Relaxed structures from a DFT study of an O vacancy near the interface of nitrided SiO2 on the polar faces of 4H-SiC

They can include metastable forms and reference structures, such as a clean host or a free molecule. Learned potentials proposed many of the starting structures, and made any amorphous part.

A periodic cell (C83H3N13O61Si122, charge +1, net moment 1 μB), relaxed in r2SCAN:
282
Lattice="11.0972 0 0 -0.4268 11.089 0 -0.4669 -0.38 26.8402" pbc="T T T"
C 8.001 0.704 0.536
C 2.039 2.051 0.719
C 3.297 7.283 0.691
C 0.215 7.943 0.681
C 10.142 2.935 0.802
C 6.35 6.511 0.76
N 5.016 1.375 0.932
C 1.229 5.055 0.876
N 8.384 8.785 0.892
N 5.415 9.566 0.872
N 2.46 10.248 0.947
N 10.554 10.968 0.905
N 7.105 3.607 0.978
N 4.203 4.281 0.985
N 9.259 5.821 1.013
Si 7.114 10.011 1.248
Si 9.738 1.134 1.308
Si 6.693 1.9 1.347
Si 5.038 7.853 1.279
Si 2.003 8.55 1.327
Si 10.056 9.287 1.296
Si 1.587 0.322 1.365
Si 3.767 2.584 1.365
Si 0.776 3.327 1.428
Si 8.788 4.133 1.43
Si 5.851 4.774 1.442
Si 2.956 5.512 1.432
Si 8.059 7.075 1.406
Si 4.149 10.758 1.363
Si -0.148 6.246 1.466
C 9.691 1.134 3.219
C 6.718 1.857 3.247
C 5 7.774 3.202
C 1.999 8.496 3.231
C 10.133 9.239 3.216
C 7.136 10.031 3.188
C 1.585 0.378 3.259
C 3.72 2.591 3.268
C 0.754 3.334 3.3
C 8.839 4.088 3.304
C 5.863 4.829 3.311
C 2.89 5.565 3.304
C -0.113 6.289 3.322
C 7.987 7.058 3.285
C 4.149 10.734 3.256
Si 8.843 10.49 3.849
Si 6.283 0.143 3.882
Si 3.293 0.871 3.898
Si 0.305 1.606 3.89
Si 8.413 2.355 3.893
Si 5.433 3.09 3.904
Si 2.46 3.83 3.919
Si 10.554 4.562 3.926
Si 7.564 5.33 3.926
Si 4.59 6.065 3.911
Si 1.597 6.788 3.912
Si 9.696 7.54 3.91
Si 6.706 8.302 3.862
Si 3.716 9.009 3.867
Si 0.727 9.741 3.878
C 6.28 0.142 5.789
C 3.294 0.877 5.797
C 0.304 1.611 5.787
C 8.416 2.355 5.792
C 5.437 3.097 5.798
C 2.452 3.838 5.806
C 10.553 4.573 5.81
C 7.562 5.329 5.811
C 4.585 6.068 5.802
C 1.592 6.796 5.807
C 9.692 7.542 5.801
C 6.699 8.288 5.777
C 3.714 9.008 5.78
C 0.731 9.74 5.781
C 8.84 10.484 5.761
Si 1.586 0.374 6.407
Si 9.694 1.113 6.402
Si 6.712 1.863 6.424
Si 3.733 2.603 6.42
Si 0.741 3.338 6.416
Si 8.839 4.087 6.414
Si 5.858 4.827 6.428
Si 2.881 5.567 6.423
Si -0.123 6.308 6.418
Si 7.983 7.054 6.425
Si 5 7.788 6.425
Si 2.012 8.517 6.43
Si 10.122 9.262 6.419
Si 7.133 10.002 6.414
Si 4.147 10.732 6.42
C 1.583 0.375 8.292
C 9.689 1.114 8.286
C 6.706 1.873 8.318
C 3.733 2.614 8.302
C 0.735 3.347 8.3
C 8.827 4.099 8.291
C 5.848 4.832 8.32
C 2.877 5.573 8.305
C -0.134 6.32 8.299
C 7.98 7.057 8.322
C 4.992 7.79 8.321
C 2.005 8.523 8.333
C 10.118 9.272 8.317
C 7.127 10.006 8.313
C 4.14 10.738 8.322
Si 2.036 2.088 8.904
Si 10.094 2.846 8.883
Si 1.165 5.105 8.904
Si 9.268 5.815 8.947
Si -0.116 -0.096 8.952
Si 7.988 0.638 8.952
Si 4.999 1.375 8.956
Si 7.133 3.602 8.951
Si 4.147 4.337 8.961
Si 6.273 6.556 8.958
Si 3.289 7.29 8.971
Si 0.292 8.032 8.968
Si 8.413 8.783 8.957
Si 5.423 9.505 8.964
Si 2.432 10.245 8.971
C 10.079 2.852 10.734
C 2.041 2.084 10.767
C 7.133 3.614 10.847
C 1.159 5.125 10.765
C 9.265 5.819 10.848
C -0.115 -0.079 10.86
C 7.983 0.65 10.852
C 4.988 1.383 10.851
C 4.142 4.345 10.869
C 6.269 6.562 10.854
C 3.274 7.288 10.878
C 0.271 8.037 10.878
C 8.409 8.798 10.853
C 5.411 9.502 10.866
C 2.42 10.247 10.883
Si 0.723 3.354 11.175
Si 1.582 0.413 11.531
Si 9.701 1.163 11.469
Si 6.692 1.894 11.471
Si 3.698 2.621 11.487
Si 8.857 4.085 11.463
Si 5.856 4.842 11.501
Si 2.836 5.559 11.51
Si -0.132 6.296 11.511
Si 7.981 7.068 11.461
Si 4.978 7.771 11.518
Si 1.975 8.516 11.512
Si 10.108 9.304 11.509
Si 7.114 10.02 11.49
Si 4.135 10.746 11.491
C 0.727 3.346 12.898
C 6.677 1.907 13.339
C 7.988 7.08 13.323
C 9.717 1.194 13.369
C 3.682 2.633 13.392
C 8.894 4.074 13.38
C 5.894 4.854 13.411
C 2.816 5.523 13.441
C 4.959 7.744 13.436
C 1.957 8.506 13.393
C 10.099 9.34 13.42
C 7.104 10.031 13.38
C 4.133 10.734 13.381
C 1.584 0.435 13.518
C -0.139 6.272 13.458
Si 0.35 1.862 13.932
Si 2.204 3.759 13.917
Si -0.382 4.406 13.932
Si 6.251 0.186 13.992
Si 3.325 0.911 14.034
Si 8.397 2.388 13.963
Si 5.413 3.156 14.024
Si 7.649 5.355 13.952
Si 9.664 7.607 13.988
Si 6.688 8.284 14.005
Si 3.671 9.006 13.958
Si 8.789 10.586 14.008
Si 4.538 5.987 14.08
Si 1.553 6.752 14.101
Si 0.705 9.764 14.11
C 0.73 3.325 15.223
H 6.695 8.27 15.485
O 8.378 2.245 15.601
O 7.921 5.479 15.566
O 3.467 8.965 15.578
O 8.531 10.802 15.644
N 6.298 0.449 15.732
O 3.63 0.998 15.654
O 4.527 5.707 15.716
N 9.48 7.801 15.694
N 5.363 3.143 15.784
N 1.61 6.807 15.868
N 0.719 9.443 15.855
Si 7.905 0.827 16.274
Si 5.046 1.498 16.321
H 0.716 3.299 16.311
Si 2.118 8.441 16.319
Si 8.961 6.344 16.461
O 10.334 5.462 16.7
Si 10.449 8.794 16.74
Si 4.994 4.539 16.773
Si 0.592 6.264 17.188
O 0.011 7.69 17.743
O 6.08 5.254 17.752
O 8.21 6.801 17.783
O 2.59 8.358 17.835
O 7.847 1.041 17.855
O 4.883 1.541 17.93
O 3.898 3.959 17.862
O 9.707 9.686 17.867
O 1.149 5.651 18.6
Si 6.847 6.43 18.562
Si 3.911 2.584 18.735
O 5.963 7.788 18.694
O 0.206 0.683 18.806
O 2.421 1.983 18.82
Si 9.951 10.508 19.237
O 1.978 10.406 19.266
Si 7.579 0.583 19.403
Si 2.426 8.854 19.351
O 6.008 10.475 19.401
Si 1.669 0.744 19.495
Si 5.506 8.95 19.747
O 8.968 -0.13 19.806
O 7.408 5.87 19.968
Si 0.662 6.352 20.026
O 3.909 8.871 19.98
O 10.124 6.126 20.115
O 1.397 7.829 20.097
O 4.436 2.677 20.247
O 8.852 3.728 20.542
O -0.422 9.85 20.571
Si 8.78 5.368 20.682
Si 7.885 2.485 21.033
O 1.451 0.873 21.111
O 6.147 8.485 21.142
O 1.202 5.63 21.376
O 6.542 3.24 21.587
Si 5.104 2.512 21.702
Si 0.227 10.713 21.812
O 5.471 0.98 22.128
O 8.596 5.77 22.237
O 7.751 10.257 22.157
O 8.577 1.737 22.32
Si 6.671 9.121 22.505
O 10.583 0.137 22.784
O 4.101 3.066 22.821
O 1.281 9.925 22.766
Si 8.999 0.299 22.947
Si 1.331 5.735 22.977
O 7.375 7.953 23.311
Si 7.755 6.406 23.444
O 2.398 6.862 23.428
O 5.471 9.787 23.362
Si 5.338 0.195 23.547
O 1.88 4.312 23.489
O 6.397 5.552 23.685
O -0.043 6.097 23.739
O 3.773 0.161 23.861
Si 3.22 3.622 24.046
Si 2.061 10.329 24.137
O 8.619 0.037 24.521
O 4.622 7.278 24.689
O 6.146 0.914 24.778
O 4.178 4.661 24.83
Si 5.309 5.811 24.84
O 8.655 6.44 24.773
Si 3.022 7.486 24.772
O 2.575 9.013 24.898
O 1.547 0.1 25.127
O 2.667 2.5 25.071
Si 10.158 6.024 25.083
O -0.038 2.118 25.215
O 8.297 2.382 25.335
Si 7.617 0.884 25.485
O 10.053 4.449 25.484
Si 1.443 1.62 25.678
Si 9.765 2.897 25.82
O 2.544 6.689 26.119
O -0.295 7.144 26.113
O 6.148 5.842 26.218
H 0.811 4.68 26.627

A periodic cell (C83H3N13O61Si122), relaxed in r2SCAN:
282
Lattice="11.0972 0 0 -0.4268 11.089 0 -0.4669 -0.38 26.8402" pbc="T T T"
C 7.993 0.692 0.563
C 2.051 2.058 0.707
C 3.303 7.283 0.695
C 0.221 7.932 0.658
C 10.151 2.929 0.788
C 6.367 6.505 0.75
N 5.015 1.368 0.926
C 1.229 5.05 0.859
N 8.383 8.776 0.887
N 5.416 9.558 0.868
N 2.458 10.24 0.939
N 10.555 10.963 0.894
N 7.104 3.596 0.97
N 4.203 4.275 0.976
N 9.258 5.815 1.005
Si 1.588 0.32 1.346
Si 9.74 1.128 1.303
Si 5.044 7.843 1.27
Si 2.003 8.54 1.322
Si 10.057 9.278 1.276
Si 7.113 10.001 1.252
Si 6.691 1.891 1.35
Si 3.77 2.581 1.362
Si 0.779 3.323 1.416
Si 8.79 4.123 1.415
Si 5.854 4.768 1.426
Si 2.956 5.507 1.42
Si -0.15 6.239 1.448
Si 8.062 7.067 1.407
Si 4.148 10.748 1.355
C 1.582 0.372 3.243
C 9.689 1.125 3.211
C 6.712 1.849 3.244
C 5 7.763 3.193
C 1.995 8.488 3.223
C 10.131 9.229 3.2
C 7.132 10.018 3.186
C 4.145 10.724 3.246
C 3.718 2.584 3.26
C 0.752 3.326 3.288
C 8.836 4.078 3.29
C 5.86 4.821 3.297
C 2.886 5.556 3.291
C -0.115 6.28 3.307
C 7.987 7.049 3.281
Si 8.841 10.477 3.835
Si 6.278 0.132 3.872
Si 3.289 0.862 3.884
Si 0.303 1.598 3.876
Si 8.41 2.345 3.881
Si 5.429 3.083 3.894
Si 2.456 3.822 3.907
Si 10.55 4.553 3.91
Si 7.561 5.319 3.913
Si 4.586 6.054 3.898
Si 1.593 6.778 3.899
Si 9.695 7.53 3.897
Si 6.702 8.288 3.855
Si 3.713 8.996 3.853
Si 0.724 9.732 3.862
C 8.831 10.471 5.748
C 6.27 0.13 5.777
C 3.285 0.866 5.783
C 0.295 1.601 5.773
C 8.406 2.343 5.778
C 5.426 3.087 5.787
C 2.442 3.828 5.795
C 10.543 4.562 5.795
C 7.551 5.315 5.798
C 4.574 6.055 5.79
C 1.582 6.783 5.794
C 9.684 7.528 5.789
C 6.688 8.273 5.768
C 3.705 8.995 5.767
C 0.722 9.729 5.766
Si 1.575 0.364 6.387
Si 9.683 1.103 6.381
Si 6.7 1.853 6.405
Si 3.72 2.594 6.404
Si 0.729 3.33 6.399
Si 8.826 4.076 6.397
Si 5.844 4.816 6.415
Si 2.869 5.556 6.41
Si -0.134 6.295 6.402
Si 7.971 7.04 6.408
Si 4.986 7.775 6.41
Si 2.001 8.505 6.411
Si 10.111 9.25 6.399
Si 7.121 9.99 6.394
Si 4.134 10.721 6.401
C 1.569 0.36 8.272
C 9.675 1.099 8.265
C 6.691 1.857 8.3
C 3.717 2.599 8.288
C 0.721 3.334 8.287
C 8.813 4.083 8.275
C 5.831 4.815 8.31
C 2.862 5.558 8.297
C -0.147 6.301 8.285
C 7.965 7.035 8.307
C 4.975 7.769 8.308
C 1.991 8.504 8.316
C 10.104 9.252 8.298
C 7.11 9.987 8.293
C 4.124 10.72 8.304
Si -0.134 -0.111 8.919
Si 7.97 0.622 8.918
Si 4.98 1.361 8.928
Si 2.016 2.075 8.879
Si 10.079 2.833 8.858
Si 7.114 3.587 8.928
Si 4.126 4.323 8.948
Si 1.149 5.091 8.893
Si 9.252 5.799 8.926
Si 6.253 6.54 8.941
Si 0.276 8.014 8.941
Si 8.394 8.764 8.924
Si 5.402 9.487 8.936
Si 2.412 10.229 8.943
Si 3.27 7.274 8.957
C 2.016 2.067 10.743
C 10.065 2.833 10.711
C -0.136 -0.103 10.828
C 7.964 0.626 10.818
C 4.966 1.362 10.826
C 7.113 3.592 10.827
C 1.145 5.107 10.764
C 9.249 5.796 10.836
C 6.245 6.538 10.845
C 8.386 8.77 10.82
C 5.385 9.475 10.842
C 4.119 4.326 10.868
C 3.252 7.269 10.878
C 0.256 8.012 10.855
C 2.395 10.226 10.858
Si 0.708 3.333 11.156
Si 9.683 1.14 11.419
Si 6.675 1.865 11.426
Si 8.841 4.057 11.43
Si 7.961 7.041 11.431
Si 7.091 9.991 11.434
Si 4.111 10.721 11.448
Si 1.56 0.394 11.486
Si 3.674 2.594 11.458
Si 5.838 4.815 11.485
Si 2.821 5.541 11.517
Si -0.145 6.276 11.494
Si 4.956 7.745 11.507
Si 1.953 8.497 11.491
Si 10.088 9.271 11.45
C 0.706 3.335 12.883
C 9.693 1.167 13.322
C 6.655 1.87 13.296
C 7.958 7.051 13.299
C 7.076 10 13.321
C 4.1 10.707 13.336
C 3.648 2.601 13.369
C 8.873 4.04 13.351
C 5.875 4.815 13.407
C 4.928 7.718 13.45
C 1.919 8.501 13.387
C 10.069 9.3 13.357
C 1.551 0.422 13.475
C 2.796 5.511 13.49
C -0.16 6.259 13.472
Si 6.218 0.146 13.917
Si 0.322 1.841 13.896
Si 8.372 2.351 13.912
Si 2.178 3.734 13.911
Si -0.408 4.383 13.909
Si 7.636 5.318 13.921
Si 3.639 8.992 13.941
Si 8.774 10.541 13.893
Si 3.294 0.876 13.998
Si 5.384 3.098 13.977
Si 9.628 7.58 13.952
Si 6.664 8.262 13.972
Si 0.648 9.771 14.046
Si 4.54 5.945 14.114
Si 1.532 6.765 14.126
C 0.687 3.294 15.209
O 7.975 5.434 15.525
H 6.696 8.273 15.454
O 8.553 10.693 15.543
O 3.589 0.915 15.628
O 8.353 2.162 15.565
O 3.402 9.025 15.564
N 6.269 0.363 15.669
N 5.326 3.018 15.723
N 9.414 7.804 15.674
O 4.619 5.633 15.764
N 0.589 9.533 15.816
N 1.566 6.931 15.914
Si 7.891 0.71 16.126
Si 5.008 1.401 16.294
H 0.665 3.27 16.298
Si 2.028 8.593 16.311
Si 8.932 6.34 16.455
Si 5.06 4.379 16.746
Si 10.338 8.839 16.669
O 10.335 5.541 16.782
Si 0.561 6.4 17.24
O 7.981 0.591 17.721
O 6.349 4.769 17.656
O 8.088 6.771 17.74
O -0.079 7.843 17.768
O 2.404 8.779 17.839
O 4.887 1.446 17.909
O 3.965 3.884 17.874
O 9.45 9.697 17.94
O 1.222 5.811 18.602
Si 7.045 5.868 18.605
Si 7.851 10.385 18.583
O 6.65 9.366 18.728
O 0.584 0.32 18.797
Si 4.106 2.563 18.836
O 5.889 6.865 19.119
O 2.617 1.984 19.167
Si 2.645 8.923 19.413
Si 10.189 10.373 19.405
Si 5.753 8.353 19.69
O 4.201 8.7 19.715
Si 1.888 0.692 19.75
O 7.927 5.268 19.78
O 2.402 10.471 19.802
O 8.704 10.804 19.87
Si 0.858 6.438 20.095
O 1.662 7.87 20.148
O 4.861 2.822 20.221
O 10.337 6.355 20.248
O -0.259 9.654 20.689
Si 9.079 5.51 20.911
O 6.34 8.453 21.162
O 1.288 0.849 21.256
Si 8.382 2.681 21.278
O 1.421 5.648 21.384
O 9.399 4.081 21.536
Si 5.437 2.655 21.749
O 6.863 3.346 21.899
O 8.45 6.515 22.014
Si 0.265 10.584 21.968
O 5.584 1.07 22.111
O 7.644 10.431 22.233
Si 6.631 9.234 22.54
O 8.876 1.819 22.704
O 4.249 3.135 22.774
O 1.412 9.867 22.838
O 10.57 -0.205 22.928
Si 1.441 5.749 22.997
Si 9.046 0.295 23.108
O 5.271 9.809 23.181
Si 7.74 6.688 23.434
Si 5.346 0.264 23.483
O 2.026 4.351 23.505
O 2.42 6.949 23.467
O 6.46 5.709 23.64
O 7.251 8.209 23.585
O 0.016 6.041 23.697
O 3.783 0.296 23.831
Si 3.362 3.626 24.024
Si 2.165 10.377 24.189
O 8.671 -0.063 24.673
O 8.736 6.52 24.669
O 4.664 7.294 24.743
O 6.185 0.83 24.77
O 4.311 4.654 24.844
Si 5.394 5.847 24.836
Si 3.076 7.537 24.812
Si 10.194 6.015 25.034
O 2.732 9.093 24.966
O 1.595 0.134 25.132
O 2.735 2.525 25.052
O 0.004 2.157 25.202
O 8.288 2.341 25.38
Si 7.629 0.837 25.528
O 10.005 4.455 25.461
Si 1.49 1.666 25.662
Si 9.764 2.889 25.794
O 2.546 6.715 26.118
O -0.267 7.121 26.088
O 6.239 5.869 26.213
H 0.807 4.672 26.609

A periodic cell (C83H3N13O61Si122), relaxed in r2SCAN:
282
Lattice="11.0972 0 0 -0.4268 11.089 0 -0.4669 -0.38 26.8402" pbc="T T T"
C 8.006 0.701 0.526
C 2.045 2.049 0.709
C 3.304 7.283 0.685
C 0.22 7.941 0.675
C 10.147 2.932 0.793
C 6.356 6.509 0.752
N 5.021 1.373 0.92
C 1.234 5.053 0.865
N 8.389 8.782 0.881
N 5.42 9.563 0.861
N 2.465 10.245 0.935
N 10.56 10.966 0.893
N 7.11 3.605 0.966
N 4.209 4.279 0.973
N 9.265 5.819 0.999
Si 7.119 10.006 1.245
Si 9.744 1.131 1.303
Si 6.698 1.899 1.342
Si 5.042 7.849 1.276
Si 2.008 8.545 1.321
Si 10.06 9.284 1.292
Si 1.592 0.318 1.36
Si 3.774 2.583 1.361
Si 0.782 3.326 1.422
Si 8.793 4.131 1.425
Si 5.857 4.772 1.435
Si 2.961 5.511 1.426
Si 8.064 7.071 1.4
Si 4.154 10.754 1.358
Si -0.144 6.245 1.46
C 1.59 0.376 3.248
C 9.696 1.132 3.209
C 6.723 1.855 3.237
C 5.006 7.772 3.194
C 2.004 8.495 3.222
C 10.137 9.238 3.207
C 7.141 10.029 3.179
C 4.154 10.732 3.246
C 3.725 2.589 3.257
C 0.759 3.331 3.29
C 8.844 4.086 3.294
C 5.869 4.826 3.301
C 2.896 5.563 3.293
C -0.107 6.287 3.312
C 7.992 7.056 3.275
Si 8.849 10.486 3.843
Si 6.289 0.14 3.874
Si 3.299 0.868 3.89
Si 0.311 1.603 3.883
Si 8.419 2.352 3.886
Si 5.439 3.088 3.896
Si 2.466 3.828 3.911
Si 10.559 4.56 3.919
Si 7.57 5.328 3.919
Si 4.596 6.063 3.904
Si 1.603 6.786 3.905
Si 9.702 7.538 3.902
Si 6.711 8.298 3.855
Si 3.721 9.005 3.859
Si 0.733 9.737 3.871
C 6.285 0.14 5.779
C 3.299 0.875 5.786
C 0.309 1.609 5.776
C 8.421 2.354 5.781
C 5.441 3.095 5.787
C 2.457 3.837 5.796
C 10.558 4.572 5.799
C 7.567 5.327 5.801
C 4.59 6.066 5.792
C 1.596 6.794 5.796
C 9.697 7.54 5.79
C 6.704 8.286 5.767
C 3.719 9.006 5.77
C 0.736 9.739 5.771
C 8.845 10.483 5.752
Si 1.589 0.373 6.397
Si 9.698 1.113 6.393
Si 6.716 1.862 6.415
Si 3.736 2.603 6.41
Si 0.744 3.338 6.407
Si 8.842 4.087 6.405
Si 5.861 4.827 6.419
Si 2.885 5.567 6.413
Si -0.119 6.308 6.409
Si 7.987 7.054 6.415
Si 5.003 7.788 6.415
Si 2.016 8.517 6.42
Si 10.125 9.262 6.409
Si 7.137 10.002 6.404
Si 4.15 10.732 6.41
C 1.59 0.372 8.281
C 9.695 1.112 8.275
C 6.712 1.869 8.307
C 3.739 2.61 8.29
C 0.741 3.344 8.289
C 8.833 4.096 8.279
C 5.854 4.829 8.309
C 2.883 5.57 8.293
C -0.128 6.317 8.287
C 7.986 7.054 8.311
C 4.998 7.787 8.309
C 2.011 8.52 8.32
C 10.124 9.269 8.306
C 7.133 10.003 8.302
C 4.146 10.734 8.31
Si -0.112 -0.097 8.938
Si 7.992 0.637 8.938
Si 5.003 1.374 8.941
Si 2.039 2.087 8.89
Si 10.098 2.846 8.87
Si 7.136 3.601 8.937
Si 4.149 4.335 8.947
Si 1.168 5.104 8.891
Si 9.272 5.814 8.932
Si 6.277 6.556 8.944
Si 8.417 8.782 8.943
Si 5.427 9.504 8.949
Si 3.293 7.289 8.956
Si 0.296 8.032 8.953
Si 2.436 10.244 8.956
C 10.087 2.848 10.722
C -0.108 -0.083 10.847
C 7.99 0.646 10.84
C 4.996 1.379 10.839
C 2.046 2.081 10.753
C 7.14 3.61 10.834
C 1.166 5.119 10.753
C 9.272 5.814 10.835
C 6.276 6.558 10.841
C 8.416 8.793 10.84
C 4.148 4.341 10.856
C 3.281 7.284 10.865
C 0.279 8.033 10.865
C 5.418 9.498 10.854
C 2.427 10.243 10.871
Si 0.733 3.347 11.159
Si 8.866 4.079 11.444
Si 7.99 7.061 11.443
Si 1.591 0.408 11.509
Si 9.71 1.157 11.45
Si 6.701 1.887 11.452
Si 3.707 2.614 11.467
Si 5.865 4.835 11.482
Si 2.846 5.554 11.49
Si -0.122 6.29 11.491
Si 4.987 7.766 11.498
Si 1.985 8.51 11.493
Si 10.117 9.297 11.49
Si 7.123 10.014 11.471
Si 4.144 10.74 11.472
C 0.733 3.344 12.884
C 6.684 1.903 13.325
C 7.995 7.075 13.308
C 9.723 1.19 13.355
C 3.689 2.628 13.378
C 8.899 4.071 13.365
C 5.9 4.85 13.397
C 2.823 5.519 13.427
C -0.133 6.27 13.444
C 4.965 7.741 13.422
C 1.964 8.503 13.38
C 10.105 9.335 13.406
C 7.112 10.027 13.365
C 4.14 10.73 13.366
C 1.591 0.432 13.504
Si 0.358 1.857 13.913
Si 8.405 2.382 13.942
Si 2.212 3.754 13.897
Si -0.376 4.401 13.909
Si 7.656 5.349 13.932
Si 3.68 9.001 13.939
Si 6.259 0.18 13.97
Si 3.333 0.905 14.014
Si 5.42 3.15 14.001
Si 9.672 7.601 13.967
Si 6.696 8.279 13.984
Si 8.797 10.581 13.988
Si 4.546 5.982 14.059
Si 1.561 6.746 14.079
Si 0.713 9.761 14.087
C 0.737 3.321 15.206
H 6.704 8.264 15.466
O 3.636 0.992 15.638
O 8.384 2.242 15.584
O 7.926 5.474 15.551
O 3.477 8.959 15.563
O 8.539 10.796 15.629
N 6.305 0.442 15.717
O 4.536 5.705 15.701
N 9.491 7.795 15.678
N 5.37 3.137 15.768
N 0.726 9.441 15.84
N 1.615 6.803 15.854
Si 7.912 0.822 16.251
Si 5.053 1.492 16.299
H 0.723 3.297 16.295
Si 2.124 8.438 16.295
Si 8.967 6.339 16.44
Si 5.001 4.533 16.749
O 10.338 5.458 16.696
Si -0.639 8.788 16.719
Si 0.598 6.263 17.17
O 6.084 5.247 17.739
O 0.017 7.688 17.732
O 7.856 1.035 17.836
O 3.908 3.955 17.848
O 8.217 6.796 17.766
O 2.594 8.362 17.817
O 4.889 1.534 17.912
O 9.716 9.68 17.852
Si 6.854 6.424 18.541
O 1.155 5.651 18.587
Si 3.922 2.578 18.715
O 5.971 7.783 18.68
O 0.214 0.679 18.792
O 2.429 1.984 18.813
Si 9.959 10.502 19.218
Si 2.432 8.853 19.331
O 1.987 10.407 19.262
Si 7.588 0.579 19.381
O 6.018 10.47 19.389
Si 1.675 0.743 19.482
Si 5.512 8.945 19.73
O 8.977 -0.133 19.791
O 7.412 5.868 19.951
Si 0.666 6.353 20.008
O 3.915 8.867 19.962
O 10.128 6.127 20.102
O 1.404 7.83 20.083
O 4.448 2.668 20.229
O 8.858 3.727 20.526
O -0.416 9.847 20.556
Si 8.784 5.368 20.666
Si 7.892 2.482 21.015
O 1.45 0.874 21.098
O 6.147 8.481 21.129
O 1.203 5.634 21.363
O 6.549 3.236 21.574
Si 5.111 2.507 21.686
Si 0.23 10.711 21.798
O 5.481 0.977 22.116
O 7.751 10.256 22.14
O 8.598 5.766 22.221
O 8.586 1.734 22.302
Si 6.674 9.119 22.491
O 10.584 0.127 22.771
O 4.105 3.061 22.803
O 1.287 9.926 22.751
Si 9 0.296 22.934
Si 1.332 5.735 22.965
O 7.385 7.951 23.292
O 5.476 9.784 23.349
Si 7.76 6.403 23.431
O 2.395 6.863 23.417
Si 5.345 0.193 23.536
O 1.887 4.31 23.467
O 6.401 5.551 23.671
O -0.043 6.09 23.728
O 3.778 0.161 23.841
Si 3.224 3.619 24.029
Si 2.066 10.33 24.123
O 8.618 0.031 24.506
O 4.625 7.276 24.661
O 6.152 0.91 24.766
O 4.183 4.659 24.809
Si 5.312 5.811 24.828
O 8.659 6.436 24.758
Si 3.025 7.483 24.762
O 2.584 9.014 24.88
O 1.553 0.102 25.109
O 2.669 2.497 25.052
Si 10.162 6.02 25.078
O -0.033 2.116 25.204
O 8.305 2.374 25.321
Si 7.623 0.878 25.482
O 10.054 4.443 25.468
Si 1.448 1.619 25.672
Si 9.77 2.892 25.815
O 2.553 6.69 26.107
O -0.293 7.141 26.102
O 6.148 5.845 26.204
H 0.816 4.678 26.616
